Relaxed crystal structures

NaBe4NbO7 (P63mc), relaxed in r2SCAN:
{"group": "P6_3mc", "cell": {"a": 5.447, "c": 8.906}, "sites": [["Na", "2b", "1/3", "2/3", 0.6245], ["Nb", "2b", "1/3", "2/3", -0.0024], ["Be", "2a", 0, 0, 0.0611], ["Be", "6c", 0.166, 0.834, 0.3106], ["O", "2a", 0, 0, 0.375], ["O", "6c", 0.4953, 0.5047, 0.3679], ["O", "6c", 0.1617, 0.8383, 0.1265]]}

KNbSi3O9 (P-6c2), relaxed in r2SCAN:
{"group": "P-6c2", "cell": {"a": 6.781, "c": 9.856}, "sites": [["K", "2e", "2/3", "1/3", 0], ["Nb", "2c", "1/3", "2/3", 0], ["Si", "6k", 0.0671, 0.2813, 0.25], ["O", "6k", 0.2486, 0.1892, 0.25], ["O", "12l", 0.0956, 0.428, 0.1152]]}

Na3Ca2NbO6 (Fddd), relaxed in r2SCAN:
{"group": "Fddd", "origin": 2, "cell": {"a": 6.565, "b": 9.438, "c": 19.582}, "sites": [["Nb", "8a", 0.125, 0.125, 0.125], ["Na", "8b", 0.125, 0.625, 0.125], ["Ca", "16g", 0.125, 0.125, 0.2943], ["Na", "16g", 0.125, 0.625, 0.2885], ["O", "16f", 0.125, 0.3382, 0.125], ["O", "32h", 0.0914, 0.3712, 0.3012]]}

K3Sr2NbO6 (Fddd), relaxed in r2SCAN:
{"group": "Fddd", "origin": 2, "cell": {"a": 7.288, "b": 10.149, "c": 20.809}, "sites": [["Nb", "8a", 0.125, 0.125, 0.125], ["K", "8b", 0.125, 0.625, 0.125], ["Sr", "16g", 0.125, 0.125, 0.2949], ["K", "16g", 0.125, 0.625, 0.2866], ["O", "16f", 0.125, 0.3261, 0.125], ["O", "32h", 0.0701, 0.3679, 0.3052]]}

Na3Ca2NbO6 (Fddd), relaxed in PBEsol:
{"group": "Fddd", "origin": 2, "cell": {"a": 6.566, "b": 9.428, "c": 19.519}, "sites": [["Nb", "8a", 0.125, 0.125, 0.125], ["Na", "8b", 0.125, 0.625, 0.125], ["Ca", "16g", 0.125, 0.125, 0.2944], ["Na", "16g", 0.125, 0.625, 0.2886], ["O", "16f", 0.125, 0.3383, 0.125], ["O", "32h", 0.0905, 0.3702, 0.301]]}

LiSr3NbO6 (R-3c), relaxed in PBEsol:
{"group": "R-3c", "cell": {"a": 9.733, "c": 11.118}, "sites": [["Sr", "18e", 0.3538, 0, 0.25], ["Li", "6a", 0, 0, 0.25], ["Nb", "6b", 0, 0, 0], ["O", "36f", 0.1774, 0.0247, 0.1046]]}

Na4YNbO6 (C2), relaxed in PBEsol:
{"group": "C2", "cell": {"a": 5.666, "b": 9.799, "c": 5.757, "beta": 109.52}, "sites": [["Na", "2a", 0, 0, 0], ["Y", "2a", 0, 0.3333, 0], ["Nb", "2a", 0, 0.6679, 0], ["Na", "2b", 0, 0.5093, 0.5], ["Na", "2b", 0, 0.1579, 0.5], ["Na", "2b", 0, 0.838, 0.5], ["O", "4c", 0.203, 0.5146, 0.2131], ["O", "4c", 0.2322, 0.8077, 0.2122], ["O", "4c", 0.7776, 0.6766, 0.2076]]}

Na3Sr2NbO6 (Fddd), relaxed in r2SCAN:
{"group": "Fddd", "origin": 2, "cell": {"a": 6.73, "b": 9.754, "c": 20.673}, "sites": [["Nb", "8a", 0.125, 0.125, 0.125], ["Na", "8b", 0.125, 0.625, 0.125], ["Sr", "16g", 0.125, 0.125, 0.2933], ["Na", "16g", 0.125, 0.625, 0.295], ["O", "16f", 0.125, 0.3315, 0.125], ["O", "32h", 0.0887, 0.3783, 0.3054]]}

Na3Mg2NbO6 (C2/m), relaxed in PBEsol:
{"group": "C2/m", "cell": {"a": 5.313, "b": 9.2, "c": 5.66, "beta": 108.24}, "sites": [["Nb", "2a", 0, 0, 0], ["Mg", "4g", 0, 0.3336, 0], ["Na", "2d", 0, 0.5, 0.5], ["Na", "4h", 0, 0.1715, 0.5], ["O", "4i", 0.7513, 0, 0.2029], ["O", "8j", 0.2263, 0.1585, 0.2037]]}

Na3Mg2NbO6 (Fddd), relaxed in r2SCAN:
{"group": "Fddd", "origin": 2, "cell": {"a": 6.355, "b": 8.851, "c": 18.377}, "sites": [["Nb", "8a", 0.125, 0.125, 0.125], ["Na", "8b", 0.125, 0.625, 0.125], ["Mg", "16g", 0.125, 0.125, 0.2939], ["Na", "16g", 0.125, 0.625, 0.2851], ["O", "16f", 0.125, 0.3523, 0.125], ["O", "32h", 0.0919, 0.3584, 0.2961]]}

Na3Mg2NbO6 (P6322), relaxed in r2SCAN:
{"group": "P6_322", "cell": {"a": 5.292, "c": 10.827}, "sites": [["Nb", "2c", "1/3", "2/3", 0.25], ["Mg", "2b", 0, 0, 0.25], ["Mg", "2d", "2/3", "1/3", 0.25], ["Na", "6g", 0.3291, 0, 0], ["O", "12i", 0.3332, 0.3485, 0.149]]}
